Relaxed point defects in Si2ON2 (Cmc21)

Each is one defect in a periodic cell, named by the atoms that it adds and removes. Nearby atoms may have rearranged, and its site needn't be the most stable one. Unless it was free, the lattice is the bulk crystal's, which may come from another functional.

Te in place of one Si atom (N32O16Si31Te, charge -2), loosely relaxed in r2SCAN:
80
Lattice="8.8851 -5.5014 0 -8.8851 -5.5014 0 0 -5.5014 -9.7122" pbc="T T T"
Si -3.007 -12.903 -9.695
Si -1.518 -10.215 -9.681
Si -2.812 -7.441 -9.673
O -4.528 -12.39 -9.553
O 4.493 -12.657 -9.473
Si 7.172 -10.083 -9.491
O 0.06 -9.916 -9.439
N 2.51 -14.452 -9.032
N 1.996 -11.72 -9.012
N 2.612 -8.996 -9.008
N 5.91 -8.97 -8.979
N 1.761 -6.362 -8.977
N -1.959 -11.724 -8.94
N 6.915 -11.684 -8.886
N -2.422 -8.955 -8.93
O -0.611 -14.831 -8.522
Si -6.025 -9.144 -7.382
Si 1.509 -6.341 -7.373
Si -1.54 -11.863 -7.28
Si 1.615 -11.862 -7.338
Si -2.853 -9.11 -7.269
Si 2.847 -9.062 -7.308
Si 5.921 -9.065 -7.249
Si -1.599 -6.315 -7.223
O 0.037 -12.146 -7.068
O -4.432 -9.438 -7.1
O -0.049 -6.59 -6.888
O 4.376 -9.323 -6.832
N 2.533 -13.114 -6.593
N -6.923 -10.349 -6.577
N 1.951 -10.347 -6.586
N 2.433 -7.575 -6.56
N -2.445 -13.086 -6.501
N 6.77 -10.357 -6.462
N -1.927 -10.349 -6.501
N -2.488 -7.612 -6.494
Si 1.642 -10.194 -4.897
Si -6.004 -7.477 -4.92
Si 2.903 -7.415 -4.939
Si -1.591 -4.678 -4.853
Si 1.577 -4.706 -4.925
Si -1.517 -10.171 -4.834
Si -2.846 -7.443 -4.826
Si 6.06 -7.396 -4.831
O 4.478 -7.056 -4.67
O -0.002 -4.388 -4.678
O 0.064 -9.851 -4.627
O -4.431 -7.178 -4.614
N 1.974 -11.731 -4.189
N 2.617 -8.942 -4.209
N 1.971 -6.196 -4.151
N -6.394 -8.969 -4.147
N -2.412 -8.925 -4.05
N 6.474 -8.889 -4.067
N -1.963 -6.175 -4.063
N -1.933 -11.646 -4.037
Si 3.017 -9.064 -2.542
Si -7.227 -6.311 -2.481
Si 1.637 -6.342 -2.478
Si 2.88 -3.581 -2.47
Si -2.842 -9.079 -2.382
Si -1.534 -6.346 -2.404
Si 7.376 -6.273 -2.355
Si -2.745 -3.552 -2.4
O 0.066 -12.097 -2.251
O -4.424 -9.42 -2.258
O 4.575 -9.378 -2.214
O 0.052 -6.668 -2.246
N 2.099 -10.299 -1.914
N 2.682 -7.522 -1.789
N -6.372 -7.594 -1.723
N 1.964 -4.828 -1.714
N -2.493 -7.559 -1.637
N 6.498 -7.561 -1.62
N -1.859 -4.823 -1.65
N -1.94 -10.291 -1.548
Te 0.814 -9.536 -0.433
Si 2.92 -7.462 -0.064
Si 1.645 -4.699 -0.027
Si 2.791 -1.88 -0.008

Te in place of one Si atom (N32O16Si31Te, charge -4), loosely relaxed in r2SCAN:
80
Lattice="8.8851 -5.5014 0 -8.8851 -5.5014 0 0 -5.5014 -9.7122" pbc="T T T"
Si 3.105 -12.882 -9.708
O 4.62 -12.255 -9.695
Si -1.566 -10.247 -9.688
Si 1.641 -10.18 -9.696
Si -2.79 -7.422 -9.709
Si 2.81 -7.357 -9.703
O -4.498 -12.385 -9.603
Si 7.242 -10.109 -9.618
O 0.026 -9.932 -9.448
N 5.888 -9.042 -9.164
N -1.939 -11.786 -8.975
N 2.066 -11.681 -8.973
N 2.621 -8.973 -8.999
N 1.795 -6.355 -8.961
N -2.502 -8.984 -8.946
N -5.689 -8.812 -8.933
N -1.843 -6.241 -8.942
O 7.849 -9.509 -8.032
Si 6.2 -9.158 -7.401
Si 1.575 -6.279 -7.366
Si -1.479 -11.918 -7.315
Si 1.705 -11.826 -7.306
Si -5.827 -9.071 -7.334
Si 2.969 -9.02 -7.305
Si -1.533 -6.285 -7.254
Si -2.806 -9.14 -7.247
O 0.117 -12.133 -7.11
O 4.528 -9.219 -6.984
O 0.02 -6.512 -6.852
O -4.321 -9.473 -6.758
N -1.847 -10.401 -6.557
N -6.843 -10.281 -6.578
N -2.349 -13.153 -6.529
N 2.583 -13.063 -6.518
N 2.05 -10.304 -6.542
N -2.374 -7.655 -6.52
N 2.471 -7.55 -6.531
N -2.33 -5.046 -6.353
Si -1.516 -10.244 -4.873
Si 1.658 -10.153 -4.868
Si -2.816 -7.491 -4.87
Si 6.064 -7.496 -4.897
Si -5.995 -7.421 -4.853
Si 2.903 -7.394 -4.902
Si -1.645 -4.765 -4.854
Si 1.564 -4.661 -4.945
O 0.057 -9.888 -4.654
O 4.497 -7.098 -4.678
O -0.045 -4.41 -4.745
O -4.397 -7.192 -4.597
N -1.908 -11.751 -4.125
N 2.021 -11.651 -4.091
N -2.441 -9.007 -4.108
N 6.398 -8.984 -4.068
N -6.485 -8.9 -4.113
N 2.549 -8.884 -4.121
N -1.916 -6.266 -4.054
N 1.998 -6.138 -4.121
Si 2.81 -3.517 -2.451
Si -2.893 -9.156 -2.438
Si 2.859 -9.044 -2.417
Si -1.539 -6.405 -2.404
Si 7.292 -6.369 -2.427
Si 1.644 -6.3 -2.441
Si -7.329 -6.236 -2.397
Si -2.864 -3.645 -2.407
O -0.008 -12.161 -2.251
O -4.499 -9.361 -2.317
O 4.436 -9.459 -2.202
O 0.06 -6.634 -2.224
N 1.747 -10.161 -1.813
N -2.12 -10.452 -1.669
N 6.48 -7.681 -1.659
N -2.507 -7.624 -1.71
N -6.411 -7.522 -1.696
N 2.639 -7.486 -1.704
N 1.929 -4.779 -1.681
N -1.943 -4.896 -1.649
Te 0.604 -9.337 -0.136
Si -2.999 -7.472 -0.051

Te in place of one Si atom (N32O16Si31Te, charge -3, atomic moments summing to 0.7 μB), loosely relaxed in r2SCAN:
80
Lattice="8.8851 -5.5014 0 -8.8851 -5.5014 0 0 -5.5014 -9.7122" pbc="T T T"
Si -1.57 -10.261 -9.698
Si 1.622 -10.153 -9.707
Si -2.787 -7.458 -9.71
O -4.522 -12.375 -9.581
O 4.6 -12.365 -9.623
Si 7.209 -10.153 -9.587
O 0.012 -9.925 -9.448
N 5.877 -9.045 -9.168
N -1.942 -11.796 -8.977
N 2.062 -11.653 -8.985
N -2.515 -9.01 -8.951
N 2.568 -8.919 -8.999
N -5.907 -8.84 -8.954
N 1.77 -6.258 -8.976
N -1.857 -6.273 -8.928
O -0.983 -14.958 -8.123
Si 6.193 -9.154 -7.41
Si 1.555 -6.267 -7.355
Si -1.479 -11.916 -7.318
Si 1.699 -11.805 -7.317
Si -2.821 -9.159 -7.255
Si -5.882 -9.066 -7.328
Si 2.967 -9.005 -7.316
Si -1.551 -6.343 -7.242
O 0.116 -12.119 -7.111
O 4.522 -9.223 -6.992
O 0.009 -6.557 -6.865
O -4.356 -9.467 -6.835
N -6.89 -10.266 -6.572
N 2.044 -10.285 -6.56
N 2.487 -7.521 -6.556
N -2.329 -13.166 -6.535
N 2.586 -13.044 -6.535
N -1.873 -10.411 -6.55
N -2.401 -7.676 -6.51
N -2.258 -5.025 -6.396
Si -1.52 -10.244 -4.871
Si 1.652 -10.137 -4.891
Si -2.825 -7.502 -4.856
Si 6.068 -7.495 -4.904
Si -5.991 -7.412 -4.868
Si 2.909 -7.371 -4.918
Si -1.638 -4.763 -4.861
Si 1.554 -4.646 -4.929
O 0.054 -9.877 -4.661
O 4.503 -7.085 -4.697
O -0.047 -4.402 -4.718
O -4.399 -7.188 -4.593
N -1.91 -11.749 -4.119
N 2.019 -11.638 -4.122
N -2.447 -9.013 -4.098
N 6.393 -8.986 -4.083
N -6.482 -8.884 -4.117
N 2.549 -8.869 -4.145
N -1.92 -6.266 -4.065
N 1.997 -6.128 -4.126
Si 2.886 -9.022 -2.454
Si 2.815 -3.51 -2.453
Si -2.895 -9.152 -2.429
Si -1.544 -6.404 -2.413
Si 7.297 -6.364 -2.425
Si 1.632 -6.289 -2.449
Si -7.323 -6.25 -2.445
Si -2.852 -3.641 -2.42
O -0.001 -12.141 -2.255
O -4.499 -9.366 -2.302
O 4.447 -9.442 -2.206
O 0.054 -6.657 -2.218
N 1.796 -10.177 -1.846
N -2.09 -10.432 -1.65
N 6.482 -7.674 -1.664
N -2.5 -7.626 -1.697
N -6.413 -7.508 -1.704
N 2.629 -7.481 -1.714
N -1.942 -4.895 -1.661
N 1.916 -4.765 -1.69
Te 0.671 -9.402 -0.251
Si -3.022 -7.465 -0.047
Si 3.057 -7.378 -0.007
Si 2.78 -1.814 -0.001

Te in place of one Si atom (N32O16Si31Te, charge -1, atomic moments summing to 0.7 μB), loosely relaxed in r2SCAN:
80
Lattice="8.8851 -5.5014 0 -8.8851 -5.5014 0 0 -5.5014 -9.7122" pbc="T T T"
Si -3.014 -12.877 -9.682
Si -1.531 -10.207 -9.675
Si -2.833 -7.46 -9.681
O 4.47 -12.668 -9.539
O -4.553 -12.413 -9.542
Si 7.084 -10.114 -9.49
O 0.05 -9.916 -9.445
N 2.522 -14.462 -9.018
N 1.976 -11.739 -9.019
N 2.571 -8.985 -9.016
N 1.751 -6.304 -9.007
N -1.978 -11.706 -8.925
N 6.826 -11.689 -8.868
N -2.434 -8.954 -8.918
N 5.986 -8.92 -8.921
O -0.481 -15.106 -8.666
Si -6.011 -9.156 -7.362
Si 1.487 -6.343 -7.366
Si -1.558 -11.855 -7.265
Si 1.592 -11.885 -7.344
Si -2.851 -9.108 -7.254
Si 2.819 -9.08 -7.32
Si 5.895 -9.053 -7.203
Si -1.63 -6.315 -7.221
O 0.016 -12.196 -7.08
O -4.427 -9.462 -7.086
O 4.35 -9.36 -6.852
O -0.07 -6.615 -6.933
N 2.537 -13.127 -6.606
N -6.936 -10.363 -6.583
N 1.913 -10.359 -6.606
N 2.428 -7.578 -6.585
N -2.482 -13.066 -6.482
N -1.915 -10.339 -6.486
N 6.794 -10.333 -6.464
N -2.507 -7.606 -6.479
Si 1.625 -10.222 -4.915
Si -5.995 -7.509 -4.934
Si 2.889 -7.443 -4.945
Si 1.578 -4.732 -4.92
Si -1.52 -10.163 -4.817
Si -2.852 -7.438 -4.811
Si 6.047 -7.383 -4.808
Si -1.582 -4.67 -4.844
O 4.457 -7.078 -4.65
O 0.008 -4.397 -4.667
O 0.063 -9.866 -4.599
O -4.437 -7.181 -4.597
N 1.949 -11.775 -4.234
N -6.366 -9.009 -4.158
N 2.612 -8.98 -4.223
N 1.94 -6.238 -4.156
N 6.497 -8.874 -4.064
N -1.975 -6.163 -4.057
N -1.948 -11.634 -4.018
N -2.407 -8.915 -4.031
Si 3.037 -9.103 -2.562
Si -7.193 -6.37 -2.537
Si 1.592 -6.389 -2.484
Si 2.891 -3.641 -2.477
Si -2.841 -9.078 -2.368
Si -1.561 -6.346 -2.396
Si -2.714 -3.536 -2.4
Si 7.39 -6.266 -2.348
O 0.092 -12.035 -2.247
O -4.414 -9.463 -2.231
O 4.6 -9.285 -2.217
O 0.015 -6.711 -2.218
N 2.277 -10.433 -1.913
N 2.566 -7.614 -1.769
N -6.398 -7.657 -1.735
N 1.963 -4.882 -1.721
N -2.523 -7.554 -1.622
N 6.549 -7.56 -1.604
N -1.868 -4.824 -1.642
N -1.917 -10.283 -1.526
Te 0.993 -9.779 -0.396
Si 2.903 -7.471 -0.076
Si 1.625 -4.716 -0.04
Si 2.777 -1.894 -0.04

Te in place of one Si atom (N32O16Si31Te, charge +1, atomic moments summing to 0.8 μB), loosely relaxed in r2SCAN:
80
Lattice="8.8851 -5.5014 0 -8.8851 -5.5014 0 0 -5.5014 -9.7122" pbc="T T T"
Si -2.985 -12.857 -9.696
Si -1.554 -10.179 -9.692
Si -2.837 -7.435 -9.706
O 4.461 -12.617 -9.589
Si 7.095 -10.111 -9.587
O -4.554 -12.451 -9.516
O 0.028 -9.891 -9.457
N 2.582 -14.45 -8.97
N 1.954 -11.741 -8.996
N 2.531 -8.985 -9
N 1.775 -6.288 -9.008
O -0.326 -15.14 -8.926
N -1.989 -11.674 -8.936
N 6.854 -11.66 -8.907
N -2.459 -8.923 -8.933
N 6.112 -8.889 -8.925
Si 1.569 -11.886 -7.322
Si -1.57 -11.83 -7.272
Si -5.977 -9.142 -7.279
Si -2.843 -9.086 -7.262
Si 2.836 -9.111 -7.309
Si 1.494 -6.37 -7.289
Si 5.927 -9.036 -7.218
Si -1.64 -6.304 -7.245
O -0.002 -12.214 -7.079
O -4.413 -9.472 -7.045
O -0.069 -6.648 -6.999
O 4.38 -9.396 -6.913
N 2.527 -13.122 -6.58
N -6.947 -10.368 -6.576
N 1.907 -10.363 -6.587
N 2.458 -7.591 -6.581
N -2.514 -13.035 -6.497
N -1.892 -10.307 -6.504
N 6.879 -10.291 -6.509
N -2.537 -7.567 -6.503
Si 1.594 -10.218 -4.908
Si -5.998 -7.503 -4.911
Si 2.895 -7.45 -4.919
Si -1.577 -4.652 -4.855
Si 1.567 -4.735 -4.892
Si -1.528 -10.14 -4.83
Si -2.874 -7.413 -4.828
Si 6.042 -7.372 -4.819
O 0.051 -9.835 -4.576
O -4.456 -7.141 -4.58
O 4.451 -7.076 -4.616
O 0.01 -4.384 -4.639
N 1.906 -11.781 -4.217
N -6.358 -9.017 -4.152
N 2.595 -8.996 -4.195
N -2.444 -8.902 -4.062
N 6.471 -8.872 -4.084
N 1.922 -6.257 -4.143
N -1.984 -6.145 -4.083
N -1.919 -11.633 -4.043
Si -7.235 -6.436 -2.553
Si 3.021 -9.092 -2.548
Si 1.532 -6.414 -2.475
Si 2.888 -3.689 -2.477
Si -2.864 -9.052 -2.402
Si -1.6 -6.323 -2.417
Si 7.368 -6.247 -2.374
Si -2.733 -3.52 -2.418
O -4.423 -9.47 -2.207
O 4.571 -9.252 -2.193
O -0.036 -6.723 -2.207
O 0.085 -11.951 -2.124
N 2.325 -10.508 -1.858
N -6.43 -7.694 -1.73
N 2.426 -7.694 -1.706
N 1.96 -4.922 -1.709
N -1.893 -4.803 -1.657
N -1.912 -10.251 -1.585
N -2.565 -7.529 -1.647
N 6.539 -7.542 -1.63
Te 1.32 -10.089 -0.174
Si 2.9 -7.431 -0.064
Si 2.82 -1.972 -0.063
Si 1.587 -4.728 -0.036
